Relaxed structures from a DFT study of these cases:
- a 2-atom Sb cluster on bare α-Al2O3(0001)
- a single Sb adatom on bare α-Al2O3(0001)
- a 3-atom Sb cluster on bare α-Al2O3(0001)
- a 4-atom Sb cluster on bare α-Al2O3(0001)
- a 5-atom Sb cluster on bare α-Al2O3(0001)
- a 6-atom Sb cluster on bare α-Al2O3(0001)

They can include metastable forms and reference structures, such as a clean host or a free molecule. Learned potentials proposed many of the starting structures, and made any amorphous part.

A slab (Al56O84Sb3, net moment 1 μB), relaxed in PBEsol with the first 35 atoms held:
143
Lattice="12.5758 0 0 -6.2879 10.891 0 0 0 25.3" pbc="T T F"
Al 0.001 0 2
Al 8.085 1.556 2
Al 3.594 3.112 2
Al -0.897 4.668 2
Al 7.187 6.224 2
Al 2.696 7.78 2
Al -1.796 9.336 2
O 11.002 0.59 2.137
O 1.299 1.069 2.137
O 3.871 1.453 2.137
O 6.511 2.146 2.137
O 9.383 2.625 2.137
O -0.621 3.009 2.137
O 2.019 3.702 2.137
O 4.892 4.181 2.137
O 7.464 4.565 2.137
O -2.472 5.258 2.137
O 0.401 5.737 2.137
O 2.972 6.121 2.137
O 5.612 6.814 2.137
O -4.091 7.293 2.137
O -1.519 7.677 2.137
O 1.121 8.369 2.137
O 3.994 8.848 2.137
O 6.565 9.233 2.137
O -3.37 9.925 2.137
O -0.498 10.404 2.137
O 2.074 10.789 2.137
Al 5.39 1.038 3.002
Al 0.899 2.593 3.002
Al 8.984 4.149 3.002
Al 4.492 5.705 3.002
Al 0.001 7.261 3.002
Al -4.49 8.817 3.002
Al 3.594 10.373 3.002
Al 2.698 0.518 3.297
Al 10.784 2.076 3.291
Al 6.287 3.634 3.296
Al 1.797 5.184 3.297
Al -2.695 6.746 3.297
Al 5.394 8.294 3.296
Al 0.893 9.852 3.296
O 4.288 0.067 4.287
O 6.806 0.553 4.304
O 9.586 0.937 4.297
O -0.223 1.612 4.294
O 2.301 2.112 4.293
O 5.111 2.49 4.295
O 7.866 3.179 4.29
O 10.38 3.669 4.289
O 0.614 4.041 4.289
O 3.384 4.739 4.289
O 5.897 5.233 4.296
O 8.697 5.597 4.288
O -1.12 6.279 4.298
O 1.395 6.776 4.292
O 4.2 7.173 4.307
O 6.968 7.846 4.283
O -3.086 8.336 4.287
O -0.286 8.71 4.292
O 2.479 9.396 4.298
O 4.988 9.902 4.282
O -4.768 10.271 4.28
Al 8.074 1.574 5.199
Al 3.597 3.117 5.189
Al -0.895 4.657 5.187
Al 7.191 6.24 5.197
Al 2.672 7.769 5.207
Al -1.799 9.337 5.195
Al -6.265 10.879 5.176
Al 3.597 10.37 5.525
Al 5.387 1.029 5.607
Al 0.912 2.591 5.623
Al 8.976 4.167 5.574
Al 4.499 5.712 5.604
Al -0.014 7.252 5.605
Al -4.48 8.815 5.635
O 11.138 0.466 6.516
O 1.088 0.969 6.501
O 3.88 1.658 6.503
O 6.698 2.015 6.503
O 9.19 2.548 6.492
O -0.624 3.209 6.471
O 2.215 3.599 6.475
O 4.717 4.093 6.501
O 7.492 4.758 6.52
O -2.322 5.12 6.535
O 0.211 5.625 6.497
O 2.988 6.339 6.507
O 5.789 6.708 6.503
O 8.303 7.176 6.468
O -1.514 7.875 6.505
O 1.286 8.24 6.496
O 6.558 9.448 6.45
O -3.174 9.83 6.468
O -0.671 10.308 6.508
O 8.438 0.077 6.566
O 3.81 8.826 6.557
Al 10.775 2.09 7.408
Al 2.684 0.506 7.516
Al 6.287 3.637 7.514
Al 1.797 5.16 7.505
Al -2.714 6.772 7.53
Al 5.436 8.303 7.542
Al 0.869 9.823 7.542
Al 8.081 1.555 7.825
Al 3.582 3.103 7.779
Al -0.872 4.653 7.787
Al 7.2 6.267 7.8
Al 2.68 7.756 7.822
Al -1.839 9.332 7.795
Al -6.238 10.839 7.767
Al 3.577 10.332 8.241
O 9.663 1.13 8.624
O -2.006 3.521 8.647
O 0.638 4.206 8.637
Al 8.985 4.17 8.571
O 6.824 7.791 8.64
O -2.955 8.238 8.647
O 2.271 9.291 8.643
O 5.167 9.804 8.63
O -4.745 10.45 8.622
O 6.967 0.44 8.672
O -0.384 1.531 8.667
O 2.471 2 8.658
O 5.114 2.708 8.655
O 7.688 3.079 8.662
O 3.189 4.627 8.663
O 6.089 5.122 8.657
O 8.71 5.834 8.672
O -1.309 6.166 8.666
O 1.561 6.638 8.667
O 4.226 7.366 8.659
O -0.308 8.916 8.673
O -2.208 10.86 8.669
Al 5.385 1.039 8.769
Al 4.502 5.698 8.76
Al -0.017 7.252 8.787
Al 0.967 2.61 9.175
Al -4.484 8.838 9.219
Sb 11.409 1.816 10.684
Sb -4.903 8.924 11.907
Sb 0.628 0.534 12.317

A slab (Al56O84Sb3, net moment 1 μB), relaxed in rev-vdW-DF2 with the first 35 atoms held:
143
Lattice="12.5758 0 0 -6.2879 10.891 0 0 0 25.3" pbc="T T F"
Al 0.001 0 2
Al 8.085 1.556 2
Al 3.594 3.112 2
Al -0.897 4.668 2
Al 7.187 6.224 2
Al 2.696 7.78 2
Al -1.796 9.336 2
O 11.002 0.59 2.137
O 1.299 1.069 2.137
O 3.871 1.453 2.137
O 6.511 2.146 2.137
O 9.383 2.625 2.137
O -0.621 3.009 2.137
O 2.019 3.702 2.137
O 4.892 4.181 2.137
O 7.464 4.565 2.137
O -2.472 5.258 2.137
O 0.401 5.737 2.137
O 2.972 6.121 2.137
O 5.612 6.814 2.137
O -4.091 7.293 2.137
O -1.519 7.677 2.137
O 1.121 8.369 2.137
O 3.994 8.848 2.137
O 6.565 9.233 2.137
O -3.37 9.925 2.137
O -0.498 10.404 2.137
O 2.074 10.789 2.137
Al 5.39 1.038 3.002
Al 0.899 2.593 3.002
Al 8.984 4.149 3.002
Al 4.492 5.705 3.002
Al 0.001 7.261 3.002
Al -4.49 8.817 3.002
Al 3.594 10.373 3.002
Al 2.697 0.518 3.304
Al 10.782 2.075 3.301
Al 6.288 3.633 3.303
Al 1.797 5.185 3.304
Al -2.695 6.746 3.303
Al 5.393 8.296 3.304
Al 0.895 9.853 3.303
O 4.284 0.066 4.295
O 6.8 0.555 4.306
O 9.593 0.936 4.308
O -0.221 1.615 4.303
O 2.3 2.112 4.302
O 5.108 2.491 4.302
O 7.866 3.176 4.299
O 10.383 3.669 4.299
O 0.612 4.043 4.3
O 3.381 4.734 4.297
O 5.896 5.23 4.301
O 8.698 5.598 4.297
O -1.118 6.283 4.302
O 1.4 6.778 4.3
O 4.203 7.167 4.308
O 6.968 7.844 4.294
O -3.087 8.337 4.296
O -0.286 8.713 4.301
O 2.478 9.398 4.306
O 4.989 9.9 4.298
O -4.771 10.273 4.293
Al 8.078 1.564 5.2
Al 3.596 3.114 5.198
Al -0.898 4.664 5.195
Al 7.19 6.233 5.201
Al 2.684 7.774 5.207
Al -1.799 9.337 5.203
Al -6.273 10.884 5.187
Al 5.387 1.033 5.621
Al 0.909 2.593 5.636
Al 8.977 4.164 5.605
Al 4.498 5.707 5.617
Al -0.008 7.256 5.618
Al -4.482 8.815 5.645
Al 3.595 10.368 5.587
O 11.165 0.481 6.537
O 1.098 0.975 6.527
O 3.879 1.657 6.518
O 6.693 2.029 6.517
O 9.193 2.537 6.507
O -0.623 3.207 6.502
O 2.212 3.598 6.497
O 4.718 4.088 6.516
O 7.478 4.765 6.525
O -2.306 5.133 6.536
O 0.216 5.629 6.51
O 2.983 6.329 6.518
O 5.787 6.706 6.514
O 8.306 7.175 6.487
O -1.513 7.876 6.517
O 1.291 8.248 6.511
O 6.557 9.448 6.477
O -3.179 9.83 6.49
O -0.674 10.307 6.52
O 8.399 0.09 6.553
O 3.813 8.785 6.552
Al 10.767 2.089 7.431
Al 2.69 0.507 7.533
Al 6.291 3.639 7.521
Al 1.799 5.166 7.512
Al -2.708 6.763 7.533
Al 5.425 8.297 7.532
Al 0.874 9.834 7.531
Al 8.078 1.556 7.815
Al 3.592 3.105 7.795
Al -0.878 4.658 7.798
Al 7.199 6.255 7.807
Al 2.687 7.757 7.815
Al -1.831 9.33 7.81
Al -6.241 10.849 7.782
O 6.819 7.784 8.649
Al 3.578 10.339 8.573
O 6.973 0.442 8.694
O 9.643 1.145 8.663
O -0.373 1.531 8.733
O 2.484 2.002 8.686
O 5.12 2.703 8.681
O 7.691 3.075 8.69
O -2.005 3.529 8.684
O 0.637 4.219 8.655
O 3.196 4.628 8.689
O 6.085 5.124 8.686
O 8.708 5.823 8.698
O -1.303 6.17 8.693
O 1.566 6.648 8.685
O 4.222 7.368 8.687
O -2.952 8.234 8.665
O -0.299 8.915 8.688
O 2.263 9.277 8.684
O 5.185 9.798 8.682
O -4.749 10.451 8.655
O -2.198 10.858 8.696
Al 8.986 4.161 8.78
Al 4.501 5.703 8.846
Al 5.391 1.037 8.852
Al -0.01 7.254 8.858
Al 0.984 2.63 9.18
Al -4.485 8.828 9.216
Sb -1.025 1.82 10.82
Sb -4.934 8.745 11.924
Sb 0.697 0.38 12.452

A slab (Al56O84Sb4), relaxed in r2SCAN+rVV10 with the first 35 atoms held:
144
Lattice="12.5758 0 0 -6.2879 10.891 0 0 0 25.3" pbc="T T F"
Al 0.001 0 2
Al 8.085 1.556 2
Al 3.594 3.112 2
Al -0.897 4.668 2
Al 7.187 6.224 2
Al 2.696 7.78 2
Al -1.796 9.336 2
O 11.002 0.59 2.137
O 1.299 1.069 2.137
O 3.871 1.453 2.137
O 6.511 2.146 2.137
O 9.383 2.625 2.137
O -0.621 3.009 2.137
O 2.019 3.702 2.137
O 4.892 4.181 2.137
O 7.464 4.565 2.137
O -2.472 5.258 2.137
O 0.401 5.737 2.137
O 2.972 6.121 2.137
O 5.612 6.814 2.137
O -4.091 7.293 2.137
O -1.519 7.677 2.137
O 1.121 8.369 2.137
O 3.994 8.848 2.137
O 6.565 9.233 2.137
O -3.37 9.925 2.137
O -0.498 10.404 2.137
O 2.074 10.789 2.137
Al 5.39 1.038 3.002
Al 0.899 2.593 3.002
Al 8.984 4.149 3.002
Al 4.492 5.705 3.002
Al 0.001 7.261 3.002
Al -4.49 8.817 3.002
Al 3.594 10.373 3.002
Al 2.698 0.517 3.282
Al 10.78 2.074 3.281
Al 6.29 3.631 3.279
Al 1.798 5.186 3.28
Al -2.694 6.743 3.282
Al 5.39 8.3 3.282
Al 0.897 9.856 3.278
O 4.276 0.059 4.274
O 6.794 0.556 4.27
O 9.596 0.932 4.279
O -0.213 1.619 4.282
O 2.292 2.126 4.277
O 5.107 2.495 4.272
O 7.878 3.179 4.278
O 10.387 3.673 4.28
O 0.614 4.047 4.289
O 3.379 4.729 4.279
O 5.894 5.23 4.285
O 8.695 5.599 4.291
O -1.115 6.282 4.278
O 1.401 6.784 4.278
O 4.206 7.154 4.29
O 6.97 7.842 4.284
O -3.09 8.34 4.281
O -0.289 8.706 4.274
O 2.479 9.396 4.275
O 4.998 9.897 4.28
O -4.78 10.27 4.282
Al 3.601 3.108 5.15
Al 0.002 0.003 5.18
Al 8.086 1.552 5.167
Al -0.903 4.666 5.172
Al 7.185 6.227 5.176
Al 2.69 7.782 5.168
Al -1.792 9.336 5.181
Al 5.391 1.023 5.604
Al 0.904 2.595 5.587
Al 8.982 4.143 5.588
Al 4.491 5.713 5.606
Al -0.007 7.271 5.574
Al -4.484 8.818 5.581
Al 3.593 10.371 5.579
O 3.855 1.676 6.42
O 6.718 2.031 6.417
O 8.38 0.098 6.479
O 11.178 0.472 6.482
O 1.12 0.983 6.486
O 9.206 2.531 6.483
O -0.605 3.217 6.481
O 2.214 3.616 6.502
O 4.706 4.11 6.488
O 7.451 4.767 6.499
O -2.3 5.138 6.483
O 0.205 5.651 6.471
O 2.964 6.306 6.475
O 5.806 6.679 6.498
O 8.298 7.198 6.483
O -1.505 7.878 6.481
O 1.289 8.244 6.486
O 3.806 8.75 6.457
O 6.585 9.435 6.486
O -3.197 9.811 6.479
O -0.68 10.285 6.451
Al 6.286 3.571 7.389
Al 1.769 5.199 7.416
Al 2.733 0.522 7.474
Al 10.774 2.068 7.478
Al -2.687 6.751 7.472
Al 5.389 8.29 7.464
Al 0.882 9.873 7.49
Al 3.643 3.095 7.71
Al 2.698 7.774 7.736
Al 0.01 0 7.761
Al 8.061 1.537 7.754
Al -0.899 4.662 7.753
Al 7.183 6.218 7.759
Al -1.781 9.365 7.769
O 5.165 2.639 8.476
O 4.223 7.35 8.538
O 4.129 0.008 8.593
O 6.927 0.459 8.604
O 9.593 1.14 8.627
O -0.401 1.521 8.631
O 2.492 2.03 8.607
O 7.687 3.101 8.591
O -1.999 3.553 8.641
O 0.653 4.252 8.589
O 8.708 5.801 8.61
O -1.286 6.186 8.623
O 1.602 6.636 8.625
O 6.791 7.736 8.64
O -2.907 8.232 8.619
O -0.268 8.91 8.631
O 2.296 9.292 8.617
O 5.168 9.778 8.615
O -4.753 10.485 8.626
Al 0.02 7.253 8.742
Al -4.485 8.82 8.749
Al 0.897 2.586 8.795
Al 9.01 4.149 8.825
O 6.062 5.1 8.809
Al 3.59 10.369 8.76
O 3.302 4.556 8.856
Al 5.392 1.053 9.163
Al 4.49 5.839 9.243
Sb 2.945 3.81 10.937
Sb 6.656 4.424 10.89
Sb 5.148 2.138 11.626
Sb 4.499 5.985 11.906

A slab (Al56O84Sb4), relaxed in r2SCAN+rVV10 with the first 35 atoms held:
144
Lattice="12.5758 0 0 -6.2879 10.891 0 0 0 25.3" pbc="T T F"
Al 0.001 0 2
Al 8.085 1.556 2
Al 3.594 3.112 2
Al -0.897 4.668 2
Al 7.187 6.224 2
Al 2.696 7.78 2
Al -1.796 9.336 2
O 11.002 0.59 2.137
O 1.299 1.069 2.137
O 3.871 1.453 2.137
O 6.511 2.146 2.137
O 9.383 2.625 2.137
O -0.621 3.009 2.137
O 2.019 3.702 2.137
O 4.892 4.181 2.137
O 7.464 4.565 2.137
O -2.472 5.258 2.137
O 0.401 5.737 2.137
O 2.972 6.121 2.137
O 5.612 6.814 2.137
O -4.091 7.293 2.137
O -1.519 7.677 2.137
O 1.121 8.369 2.137
O 3.994 8.848 2.137
O 6.565 9.233 2.137
O -3.37 9.925 2.137
O -0.498 10.404 2.137
O 2.074 10.789 2.137
Al 5.39 1.038 3.002
Al 0.899 2.593 3.002
Al 8.984 4.149 3.002
Al 4.492 5.705 3.002
Al 0.001 7.261 3.002
Al -4.49 8.817 3.002
Al 3.594 10.373 3.002
Al 2.686 0.52 3.277
Al 10.786 2.074 3.285
Al 6.293 3.64 3.28
Al 1.794 5.191 3.283
Al -2.696 6.739 3.282
Al 5.389 8.296 3.288
Al 0.905 9.846 3.281
O 4.282 0.057 4.287
O 6.797 0.573 4.287
O 9.609 0.933 4.28
O -0.203 1.613 4.283
O 2.324 2.105 4.287
O 5.09 2.481 4.276
O 7.853 3.153 4.303
O 10.372 3.672 4.275
O 0.617 4.042 4.277
O 3.375 4.74 4.272
O 5.891 5.222 4.279
O 8.685 5.594 4.28
O -1.118 6.294 4.277
O 1.393 6.801 4.271
O 4.206 7.161 4.278
O 6.974 7.842 4.277
O -3.095 8.333 4.275
O -0.295 8.737 4.297
O 2.482 9.403 4.281
O 5 9.898 4.288
O -4.774 10.264 4.278
Al 8.131 1.535 5.188
Al 3.584 3.153 5.158
Al -0.899 4.669 5.169
Al 7.178 6.226 5.183
Al 2.696 7.781 5.183
Al -1.827 9.312 5.183
Al -6.276 10.884 5.189
Al 5.39 1.041 5.462
Al 0.886 2.587 5.618
Al 8.978 4.149 5.589
Al 4.49 5.718 5.627
Al 0.009 7.271 5.592
Al -4.51 8.803 5.59
Al 3.617 10.365 5.601
O -0.643 3.225 6.437
O 4.707 4.044 6.445
O 2.955 6.342 6.439
O 8.388 0.116 6.471
O 11.195 0.491 6.492
O 1.142 0.958 6.471
O 9.166 2.526 6.492
O 2.223 3.538 6.46
O 7.462 4.768 6.477
O -2.312 5.151 6.473
O 0.214 5.648 6.452
O 5.805 6.71 6.459
O 8.298 7.196 6.485
O -1.508 7.912 6.478
O 1.296 8.275 6.484
O 3.818 8.754 6.487
O 6.58 9.44 6.493
O -3.194 9.798 6.462
O -0.678 10.41 6.548
O 3.959 1.612 6.579
O 6.564 1.997 6.571
Al 2.67 0.476 7.448
Al 10.831 2.086 7.508
Al 6.272 3.702 7.467
Al 1.805 5.184 7.468
Al -2.713 6.731 7.478
Al 5.381 8.28 7.507
Al 0.951 9.835 7.529
Al -0.882 4.659 7.735
Al 0.009 0.041 7.785
Al 8.12 1.548 7.807
Al 3.551 3.148 7.754
Al 7.133 6.218 7.782
Al 2.729 7.743 7.774
Al -1.804 9.307 7.799
Al 5.424 0.989 7.982
O 0.639 4.231 8.528
O 3.215 4.67 8.529
O 4.104 0 8.566
O 6.957 0.448 8.587
O 9.641 1.136 8.65
O -0.321 1.586 8.625
O 7.672 3.099 8.616
O -2.017 3.569 8.621
O 5.984 5.119 8.611
O 8.678 5.808 8.626
O -1.303 6.187 8.605
O 1.576 6.665 8.624
O 4.233 7.312 8.614
O -2.929 8.218 8.643
O -0.27 8.899 8.625
O 2.331 9.288 8.643
O 5.192 9.795 8.645
O -4.753 10.463 8.625
O 2.471 1.984 8.742
O 5.102 2.639 8.656
O 6.775 7.741 8.651
Al 8.985 4.158 8.778
Al 0.004 7.24 8.8
Al -4.505 8.799 8.803
Al 3.618 10.365 8.831
Al 4.433 5.694 9.234
Al 0.859 2.701 9.28
Sb 3.006 1.101 10.777
Sb 5.445 2.681 10.803
Sb 3.943 4.838 11.777
Sb 1.516 3.208 11.885

A slab (Al56O84Sb4), relaxed in r2SCAN+rVV10 with the first 35 atoms held:
144
Lattice="12.5758 0 0 -6.2879 10.891 0 0 0 25.3" pbc="T T F"
Al 0.001 0 2
Al 8.085 1.556 2
Al 3.594 3.112 2
Al -0.897 4.668 2
Al 7.187 6.224 2
Al 2.696 7.78 2
Al -1.796 9.336 2
O 11.002 0.59 2.137
O 1.299 1.069 2.137
O 3.871 1.453 2.137
O 6.511 2.146 2.137
O 9.383 2.625 2.137
O -0.621 3.009 2.137
O 2.019 3.702 2.137
O 4.892 4.181 2.137
O 7.464 4.565 2.137
O -2.472 5.258 2.137
O 0.401 5.737 2.137
O 2.972 6.121 2.137
O 5.612 6.814 2.137
O -4.091 7.293 2.137
O -1.519 7.677 2.137
O 1.121 8.369 2.137
O 3.994 8.848 2.137
O 6.565 9.233 2.137
O -3.37 9.925 2.137
O -0.498 10.404 2.137
O 2.074 10.789 2.137
Al 5.39 1.038 3.002
Al 0.899 2.593 3.002
Al 8.984 4.149 3.002
Al 4.492 5.705 3.002
Al 0.001 7.261 3.002
Al -4.49 8.817 3.002
Al 3.594 10.373 3.002
Al 2.694 0.519 3.286
Al 10.782 2.07 3.284
Al 6.284 3.63 3.285
Al 1.8 5.186 3.287
Al -2.691 6.746 3.281
Al 5.392 8.301 3.283
Al 0.897 9.853 3.284
O 4.286 0.065 4.275
O 6.789 0.553 4.283
O 9.586 0.953 4.293
O -0.217 1.622 4.28
O 2.3 2.117 4.28
O 5.106 2.489 4.28
O 7.875 3.173 4.285
O 10.387 3.68 4.29
O 0.617 4.047 4.282
O 3.387 4.726 4.283
O 5.909 5.222 4.298
O 8.69 5.593 4.282
O -1.119 6.275 4.294
O 1.398 6.78 4.291
O 4.211 7.156 4.279
O 6.964 7.848 4.269
O -3.088 8.331 4.27
O -0.289 8.706 4.275
O 2.481 9.402 4.279
O 4.986 9.906 4.276
O -4.782 10.272 4.275
Al -1.803 9.331 5.147
Al 12.573 0.002 5.181
Al 8.061 1.551 5.183
Al 3.598 3.104 5.181
Al -0.875 4.658 5.186
Al 7.183 6.253 5.18
Al 2.703 7.783 5.168
Al 8.985 4.154 5.513
Al 5.381 1.026 5.605
Al 0.903 2.586 5.589
Al 4.497 5.697 5.593
Al 0.006 7.258 5.612
Al -4.502 8.833 5.611
Al 3.604 10.38 5.586
O 8.279 7.177 6.421
O -3.172 9.831 6.414
O 8.379 0.122 6.473
O 11.171 0.489 6.483
O 1.112 0.973 6.475
O 3.87 1.659 6.472
O 6.686 2.022 6.465
O 9.2 2.605 6.538
O -0.603 3.22 6.478
O 2.189 3.59 6.484
O 4.715 4.075 6.49
O -2.333 5.147 6.534
O 0.175 5.633 6.503
O 2.981 6.329 6.455
O 5.797 6.686 6.482
O -1.496 7.87 6.484
O 1.287 8.283 6.472
O 3.805 8.761 6.482
O 6.548 9.451 6.45
O -0.669 10.265 6.482
O 7.548 4.726 6.561
Al -2.746 6.797 7.412
Al 0.908 9.865 7.429
Al 2.682 0.489 7.471
Al 10.802 2.065 7.511
Al 6.266 3.602 7.522
Al 1.796 5.188 7.469
Al 5.416 8.306 7.495
Al 2.689 7.779 7.733
Al -1.832 9.314 7.704
Al 8.057 1.541 7.786
Al 3.589 3.091 7.765
Al -0.886 4.674 7.787
Al 7.185 6.266 7.8
Al -6.268 10.864 7.77
Al 8.949 4.121 8.202
O 1.559 6.67 8.533
O -2.992 8.235 8.479
O 6.929 0.414 8.596
O 9.593 1.121 8.619
O -0.389 1.511 8.635
O 2.472 1.986 8.631
O 7.665 3.064 8.617
O -2.037 3.576 8.592
O 3.194 4.631 8.619
O 6.06 5.124 8.629
O 8.745 5.8 8.595
O 4.207 7.365 8.614
O 6.816 7.791 8.616
O 2.255 9.296 8.623
O 5.156 9.783 8.631
O -4.752 10.43 8.588
O -2.183 10.844 8.587
O 5.097 2.661 8.652
O 0.622 4.251 8.653
Al 0.903 2.586 8.784
Al 4.484 5.708 8.786
O -1.295 6.218 8.8
O -0.39 8.88 8.824
Al 3.578 10.354 8.768
Al 5.38 1.018 8.958
Al -4.476 8.823 9.18
Al 0.126 7.219 9.252
Sb -2.214 6.002 10.84
Sb -0.92 9.58 10.931
Sb -3.432 8.48 11.631
Sb 0.21 7.175 11.903

A slab (Al56O84Sb4), relaxed in r2SCAN+rVV10 with the first 35 atoms held:
144
Lattice="12.5758 0 0 -6.2879 10.891 0 0 0 25.3" pbc="T T F"
Al 0.001 0 2
Al 8.085 1.556 2
Al 3.594 3.112 2
Al -0.897 4.668 2
Al 7.187 6.224 2
Al 2.696 7.78 2
Al -1.796 9.336 2
O 11.002 0.59 2.137
O 1.299 1.069 2.137
O 3.871 1.453 2.137
O 6.511 2.146 2.137
O 9.383 2.625 2.137
O -0.621 3.009 2.137
O 2.019 3.702 2.137
O 4.892 4.181 2.137
O 7.464 4.565 2.137
O -2.472 5.258 2.137
O 0.401 5.737 2.137
O 2.972 6.121 2.137
O 5.612 6.814 2.137
O -4.091 7.293 2.137
O -1.519 7.677 2.137
O 1.121 8.369 2.137
O 3.994 8.848 2.137
O 6.565 9.233 2.137
O -3.37 9.925 2.137
O -0.498 10.404 2.137
O 2.074 10.789 2.137
Al 5.39 1.038 3.002
Al 0.899 2.593 3.002
Al 8.984 4.149 3.002
Al 4.492 5.705 3.002
Al 0.001 7.261 3.002
Al -4.49 8.817 3.002
Al 3.594 10.373 3.002
Al 2.696 0.518 3.285
Al 10.78 2.076 3.283
Al 6.29 3.631 3.283
Al 1.797 5.187 3.284
Al -2.695 6.741 3.285
Al 5.391 8.298 3.285
Al 0.899 9.854 3.283
O 4.277 0.062 4.284
O 6.792 0.56 4.279
O 9.596 0.928 4.275
O -0.213 1.617 4.283
O 2.3 2.116 4.283
O 5.1 2.49 4.282
O 7.868 3.175 4.276
O 10.387 3.672 4.278
O 0.611 4.046 4.282
O 3.377 4.729 4.284
O 5.888 5.231 4.278
O 8.697 5.604 4.279
O -1.109 6.29 4.277
O 1.404 6.785 4.283
O 4.203 7.158 4.283
O 6.972 7.84 4.285
O -3.089 8.341 4.284
O -0.287 8.714 4.284
O 2.481 9.396 4.282
O 4.997 9.894 4.283
O -4.778 10.269 4.285
Al 8.09 1.559 5.164
Al 3.593 3.112 5.178
Al -0.902 4.673 5.173
Al 7.187 6.218 5.176
Al 2.695 7.781 5.179
Al -1.795 9.334 5.18
Al -6.287 10.89 5.179
Al 5.391 1.037 5.582
Al 0.897 2.595 5.579
Al 8.985 4.151 5.605
Al 4.492 5.708 5.578
Al 0 7.261 5.583
Al -4.49 8.812 5.585
Al 3.594 10.372 5.582
O 9.201 2.511 6.447
O 8.374 0.1 6.477
O 11.175 0.476 6.481
O 1.113 0.981 6.487
O 3.885 1.661 6.483
O 6.683 2.032 6.468
O -0.608 3.215 6.478
O 2.189 3.586 6.483
O 4.707 4.092 6.482
O 7.46 4.784 6.455
O -2.284 5.154 6.46
O 0.218 5.647 6.481
O 2.987 6.327 6.485
O 5.778 6.698 6.488
O 8.302 7.197 6.486
O -1.505 7.882 6.486
O 1.294 8.257 6.482
O 3.809 8.757 6.482
O 6.579 9.439 6.484
O -3.198 9.811 6.483
O -0.682 10.313 6.482
Al 2.698 0.518 7.48
Al 10.768 2.087 7.461
Al 6.304 3.636 7.454
Al 1.791 5.187 7.479
Al -2.698 6.723 7.485
Al 5.394 8.296 7.48
Al 0.9 9.858 7.474
Al 8.092 1.569 7.733
Al -0.002 0.004 7.762
Al 3.6 3.112 7.761
Al -0.915 4.67 7.752
Al 7.204 6.208 7.761
Al 2.694 7.784 7.762
Al -1.797 9.33 7.762
O 6.974 0.46 8.618
O 9.603 1.147 8.619
O -0.409 1.531 8.628
O 2.479 2.003 8.625
O 5.126 2.701 8.622
O 7.707 3.103 8.568
O -2.047 3.568 8.595
O 0.611 4.254 8.622
O 3.192 4.635 8.622
O 6.07 5.11 8.63
O 8.714 5.776 8.624
O -1.299 6.189 8.633
O 1.576 6.673 8.625
O 4.214 7.371 8.627
O 6.791 7.738 8.626
O -2.916 8.221 8.627
O -0.274 8.924 8.628
O 2.293 9.309 8.628
O 5.17 9.785 8.629
O -4.769 10.476 8.626
O -2.192 10.859 8.626
Al 0.9 2.595 8.718
Al 4.491 5.709 8.707
Al -0.001 7.262 8.746
Al 5.393 1.039 8.757
Al -4.491 8.814 8.751
Al 3.594 10.376 8.752
Al 8.983 4.143 9.05
Sb 7.263 3.724 11.52
Sb 9.969 2.701 11.62
Sb 7.771 1.013 12.069
Sb 8.449 3.012 13.992
